Relaxed surfaces of IrAu2Pd6Zn9 (Cmmm)

Miller indices refer to the conventional cell with roughly a = 12.4 Å, b = 12.4 Å, c = 3.4 Å. A slab's termination, or an adsorbate's site, needn't be the most stable one. Unless it was free, the lattice is the bulk crystal's, which may come from another functional.

A (331) slab (8 Au, 4 Ir, 24 Pd and 36 Zn atoms), relaxed in r2SCAN:
72
Lattice="8.7078 0 0 0.0181 13.368 0 0 0 21.0299" pbc="T T F"
Zn 7.366 0.766 7.014
Zn 1.419 9.598 7.001
Zn 4.39 9.565 7.018
Zn 1.399 0.724 7.149
Zn 4.269 0.733 7.077
Zn 7.266 9.53 7.093
Au 5.827 11.866 7.136
Zn 4.399 5.047 7.159
Zn 1.38 5.057 7.175
Zn 7.282 5.059 7.209
Au 2.905 7.319 7.178
Pd 0.015 7.352 7.326
Pd 2.916 11.823 7.345
Pd 8.691 11.808 7.298
Pd 2.879 2.909 7.384
Pd 5.802 2.867 7.411
Pd 5.802 7.336 7.364
Ir 0.005 2.904 7.483
Pd 0.02 9.637 9.293
Au 2.908 9.627 9.325
Pd 5.798 9.645 9.34
Pd 2.898 0.741 9.423
Au 5.815 0.743 9.372
Pd 8.676 0.726 9.425
Pd 2.908 5.218 9.369
Pd 5.792 5.195 9.421
Ir 8.71 5.213 9.416
Zn 1.413 11.921 9.411
Zn 4.385 11.876 9.428
Zn 4.298 3.015 9.472
Zn 7.296 3.028 9.53
Zn 1.411 7.377 9.478
Zn 4.389 7.388 9.479
Zn 7.277 7.412 9.477
Zn 7.293 11.836 9.452
Zn 1.437 3.005 9.55
Zn 1.412 9.799 11.5
Zn 7.27 9.821 11.479
Zn 7.295 0.905 11.619
Zn 1.415 0.99 11.578
Zn 4.322 0.95 11.601
Zn 1.431 5.414 11.553
Zn 4.319 5.438 11.551
Zn 7.297 5.45 11.552
Pd 2.915 7.631 11.609
Ir 8.705 7.613 11.614
Zn 4.41 9.811 11.558
Pd 0.032 12.101 11.605
Pd 5.81 12.085 11.607
Pd 2.91 3.182 11.69
Au 5.8 3.199 11.705
Pd 8.687 3.19 11.737
Pd 5.8 7.608 11.661
Au 2.893 12.083 11.658
Ir 8.703 9.922 13.547
Pd 5.829 9.918 13.646
Pd 2.906 9.96 13.619
Pd 0.016 1.019 13.732
Pd 5.792 1.003 13.685
Pd 2.906 5.491 13.666
Pd 8.693 5.475 13.704
Zn 1.426 7.767 13.821
Au 2.88 0.96 13.894
Zn 1.442 3.297 13.937
Au 5.803 5.507 13.852
Zn 4.309 7.779 13.871
Zn 7.328 7.769 13.855
Zn 7.309 12.102 13.881
Zn 7.289 3.228 14.029
Zn 4.318 3.261 14.011
Zn 1.342 12.06 14.016
Zn 4.438 12.094 13.953

A (331) slab with H added as an adsorbate (8 Au, 1 H, 4 Ir, 24 Pd and 36 Zn atoms), relaxed in r2SCAN with the first 36 atoms held:
73
Lattice="8.7078 0 0 0.0181 13.368 0 0 0 21.0299" pbc="T T F"
Zn 4.269 0.733 5.827
Zn 7.366 0.766 5.764
Zn 7.266 9.53 5.843
Zn 1.419 9.598 5.751
Zn 4.39 9.565 5.768
Zn 1.399 0.724 5.899
Zn 4.399 5.047 5.909
Zn 1.38 5.057 5.925
Au 2.905 7.319 5.928
Au 5.827 11.866 5.886
Zn 7.282 5.059 5.959
Pd 8.691 11.808 6.048
Pd 2.879 2.909 6.134
Pd 5.802 7.336 6.114
Pd 0.015 7.352 6.076
Pd 2.916 11.823 6.095
Ir 0.005 2.904 6.233
Pd 5.802 2.867 6.161
Pd 0.02 9.637 8.043
Au 5.815 0.743 8.122
Pd 2.908 5.218 8.119
Au 2.908 9.627 8.075
Pd 5.798 9.645 8.09
Pd 2.898 0.741 8.173
Pd 8.676 0.726 8.175
Zn 4.298 3.015 8.222
Pd 5.792 5.195 8.171
Ir 8.71 5.213 8.166
Zn 1.411 7.377 8.228
Zn 4.389 7.388 8.229
Zn 7.277 7.412 8.227
Zn 7.293 11.836 8.202
Zn 1.413 11.921 8.161
Zn 4.385 11.876 8.178
Zn 1.437 3.005 8.3
Zn 7.296 3.028 8.28
Zn 7.262 9.785 10.241
Zn 1.416 0.945 10.329
Zn 1.424 5.386 10.304
Zn 4.326 5.393 10.306
Zn 7.303 5.422 10.305
Zn 1.419 9.763 10.263
Zn 4.411 9.769 10.305
Pd 0.029 12.039 10.337
Zn 4.319 0.906 10.358
Zn 7.297 0.861 10.368
Pd 2.909 3.137 10.437
Pd 2.918 7.589 10.364
Pd 5.803 7.568 10.416
Ir 8.705 7.61 10.363
Au 2.891 12.034 10.408
Pd 5.812 12.029 10.36
Pd 8.688 3.148 10.482
Au 5.804 3.154 10.454
Pd 5.798 0.923 12.439
Pd 2.907 5.407 12.411
Pd 8.692 5.396 12.445
Pd 5.811 9.847 12.406
Ir 8.696 9.844 12.383
Pd 2.924 9.885 12.374
Pd 0.017 0.94 12.478
Au 5.812 5.425 12.619
Zn 1.421 7.692 12.58
Zn 4.313 7.684 12.614
Zn 7.33 7.691 12.624
Zn 7.31 12.038 12.63
Au 2.872 0.889 12.671
Zn 1.438 3.211 12.688
Zn 4.431 12.039 12.708
Zn 7.291 3.139 12.792
Zn 4.325 3.162 12.764
Zn 1.348 11.99 12.752
H 8.658 10.097 13.962

A (331) slab with H added as an adsorbate (8 Au, 1 H, 4 Ir, 24 Pd and 36 Zn atoms), relaxed in r2SCAN with the first 36 atoms held:
73
Lattice="8.7078 0 0 0.0181 13.368 0 0 0 21.0299" pbc="T T F"
Zn 4.269 0.733 5.827
Zn 7.366 0.766 5.764
Zn 7.266 9.53 5.843
Zn 1.419 9.598 5.751
Zn 4.39 9.565 5.768
Zn 1.399 0.724 5.899
Zn 4.399 5.047 5.909
Zn 1.38 5.057 5.925
Au 2.905 7.319 5.928
Au 5.827 11.866 5.886
Zn 7.282 5.059 5.959
Pd 8.691 11.808 6.048
Pd 2.879 2.909 6.134
Pd 5.802 7.336 6.114
Pd 0.015 7.352 6.076
Pd 2.916 11.823 6.095
Ir 0.005 2.904 6.233
Pd 5.802 2.867 6.161
Pd 0.02 9.637 8.043
Au 5.815 0.743 8.122
Pd 2.908 5.218 8.119
Au 2.908 9.627 8.075
Pd 5.798 9.645 8.09
Pd 2.898 0.741 8.173
Pd 8.676 0.726 8.175
Zn 4.298 3.015 8.222
Pd 5.792 5.195 8.171
Ir 8.71 5.213 8.166
Zn 1.411 7.377 8.228
Zn 4.389 7.388 8.229
Zn 7.277 7.412 8.227
Zn 7.293 11.836 8.202
Zn 1.413 11.921 8.161
Zn 4.385 11.876 8.178
Zn 1.437 3.005 8.3
Zn 7.296 3.028 8.28
Zn 7.261 9.795 10.236
Zn 1.419 0.958 10.334
Zn 1.43 5.387 10.303
Zn 4.326 5.411 10.306
Zn 7.295 5.424 10.305
Zn 1.424 9.772 10.257
Zn 4.412 9.79 10.329
Pd 0.029 12.074 10.347
Zn 4.318 0.918 10.359
Zn 7.294 0.878 10.371
Pd 2.911 3.153 10.444
Pd 2.922 7.609 10.357
Pd 5.801 7.587 10.409
Ir 8.706 7.585 10.357
Au 2.89 12.043 10.406
Pd 5.811 12.045 10.354
Au 5.799 3.171 10.455
Pd 8.688 3.163 10.485
Ir 8.704 9.911 12.29
Pd 5.799 0.979 12.44
Pd 2.907 5.447 12.411
Pd 8.692 5.435 12.446
Pd 0.014 1.002 12.489
Pd 2.91 9.942 12.459
Pd 5.824 9.906 12.482
Au 5.814 5.472 12.623
Zn 1.411 7.737 12.562
Zn 4.306 7.688 12.595
Zn 7.343 7.746 12.603
Au 2.869 0.938 12.666
Zn 1.444 3.256 12.696
Zn 4.442 12.131 12.677
Zn 7.321 12.096 12.658
Zn 4.326 3.217 12.772
Zn 7.28 3.192 12.795
Zn 1.33 12.052 12.788
H 4.359 9.562 13.431

A (331) slab with S added as an adsorbate (8 Au, 4 Ir, 24 Pd, 1 S and 36 Zn atoms), relaxed in r2SCAN with the first 36 atoms held:
73
Lattice="8.7078 0 0 0.0181 13.368 0 0 0 21.0299" pbc="T T F"
Zn 4.269 0.733 5.827
Zn 7.366 0.766 5.764
Zn 7.266 9.53 5.843
Zn 1.419 9.598 5.751
Zn 4.39 9.565 5.768
Zn 1.399 0.724 5.899
Zn 4.399 5.047 5.909
Zn 1.38 5.057 5.925
Au 2.905 7.319 5.928
Au 5.827 11.866 5.886
Zn 7.282 5.059 5.959
Pd 8.691 11.808 6.048
Pd 2.879 2.909 6.134
Pd 5.802 7.336 6.114
Pd 0.015 7.352 6.076
Pd 2.916 11.823 6.095
Ir 0.005 2.904 6.233
Pd 5.802 2.867 6.161
Pd 0.02 9.637 8.043
Au 5.815 0.743 8.122
Pd 2.908 5.218 8.119
Au 2.908 9.627 8.075
Pd 5.798 9.645 8.09
Pd 2.898 0.741 8.173
Pd 8.676 0.726 8.175
Zn 4.298 3.015 8.222
Pd 5.792 5.195 8.171
Ir 8.71 5.213 8.166
Zn 1.411 7.377 8.228
Zn 4.389 7.388 8.229
Zn 7.277 7.412 8.227
Zn 7.293 11.836 8.202
Zn 1.413 11.921 8.161
Zn 4.385 11.876 8.178
Zn 1.437 3.005 8.3
Zn 7.296 3.028 8.28
Zn 4.319 0.942 10.334
Zn 1.41 0.971 10.341
Zn 1.432 5.411 10.3
Zn 4.326 5.435 10.298
Zn 7.295 5.45 10.3
Pd 2.924 7.639 10.345
Zn 1.395 9.788 10.277
Zn 4.415 9.826 10.305
Zn 7.285 9.813 10.262
Zn 7.308 0.886 10.387
Pd 2.911 3.174 10.436
Au 5.804 3.2 10.438
Pd 5.8 7.615 10.4
Ir 8.706 7.609 10.352
Pd 0.02 12.059 10.414
Au 2.87 12.077 10.407
Pd 5.818 12.092 10.36
Pd 8.688 3.187 10.483
Pd 5.775 1.079 12.423
Pd 2.918 5.495 12.405
Pd 8.691 5.468 12.446
Ir 8.709 9.785 12.385
Pd 2.922 9.944 12.372
Pd 5.817 9.92 12.404
Pd 0.029 1.116 12.502
Zn 1.45 7.708 12.545
Au 5.8 5.511 12.617
Zn 7.295 7.716 12.587
Zn 4.323 7.772 12.611
Au 2.907 1.07 12.651
Zn 1.45 3.34 12.699
Zn 4.414 12.142 12.679
Zn 7.16 12.254 12.66
Zn 4.34 3.299 12.785
Zn 7.275 3.266 12.794
Zn 1.549 12.206 12.777
S 8.649 11.29 14.131

A (331) slab with S added as an adsorbate (8 Au, 4 Ir, 24 Pd, 1 S and 36 Zn atoms), relaxed in r2SCAN with the first 36 atoms held:
73
Lattice="8.7078 0 0 0.0181 13.368 0 0 0 21.0299" pbc="T T F"
Zn 4.269 0.733 5.827
Zn 7.366 0.766 5.764
Zn 7.266 9.53 5.843
Zn 1.419 9.598 5.751
Zn 4.39 9.565 5.768
Zn 1.399 0.724 5.899
Zn 4.399 5.047 5.909
Zn 1.38 5.057 5.925
Au 2.905 7.319 5.928
Au 5.827 11.866 5.886
Zn 7.282 5.059 5.959
Pd 8.691 11.808 6.048
Pd 2.879 2.909 6.134
Pd 5.802 7.336 6.114
Pd 0.015 7.352 6.076
Pd 2.916 11.823 6.095
Ir 0.005 2.904 6.233
Pd 5.802 2.867 6.161
Pd 0.02 9.637 8.043
Au 5.815 0.743 8.122
Pd 2.908 5.218 8.119
Au 2.908 9.627 8.075
Pd 5.798 9.645 8.09
Pd 2.898 0.741 8.173
Pd 8.676 0.726 8.175
Zn 4.298 3.015 8.222
Pd 5.792 5.195 8.171
Ir 8.71 5.213 8.166
Zn 1.411 7.377 8.228
Zn 4.389 7.388 8.229
Zn 7.277 7.412 8.227
Zn 7.293 11.836 8.202
Zn 1.413 11.921 8.161
Zn 4.385 11.876 8.178
Zn 1.437 3.005 8.3
Zn 7.296 3.028 8.28
Zn 1.417 0.981 10.328
Zn 1.428 5.41 10.297
Zn 4.328 5.434 10.298
Zn 7.29 5.436 10.305
Pd 2.916 7.628 10.33
Zn 1.386 9.777 10.269
Zn 4.421 9.806 10.32
Zn 7.29 9.823 10.296
Pd 0.046 12.072 10.336
Zn 4.312 0.943 10.35
Zn 7.298 0.883 10.369
Pd 2.91 3.183 10.436
Au 5.799 3.186 10.444
Pd 5.811 7.608 10.42
Ir 8.683 7.603 10.391
Au 2.886 12.072 10.384
Pd 5.799 12.065 10.357
Pd 8.688 3.174 10.477
Pd 5.783 1.026 12.43
Pd 8.713 5.414 12.435
Pd 2.906 5.492 12.406
Pd 2.883 9.994 12.364
Ir 8.719 10.058 12.428
Pd 0.026 1.06 12.491
Zn 1.437 7.78 12.525
Pd 5.793 10.005 12.484
Au 5.771 5.47 12.609
Zn 7.339 7.602 12.631
Zn 4.283 7.794 12.584
Zn 7.308 12.24 12.601
Au 2.878 0.996 12.67
Zn 1.456 3.288 12.695
Zn 4.399 12.158 12.701
Zn 7.273 3.216 12.784
Zn 4.32 3.252 12.783
Zn 1.376 12.152 12.797
S 7.405 9.295 14.148
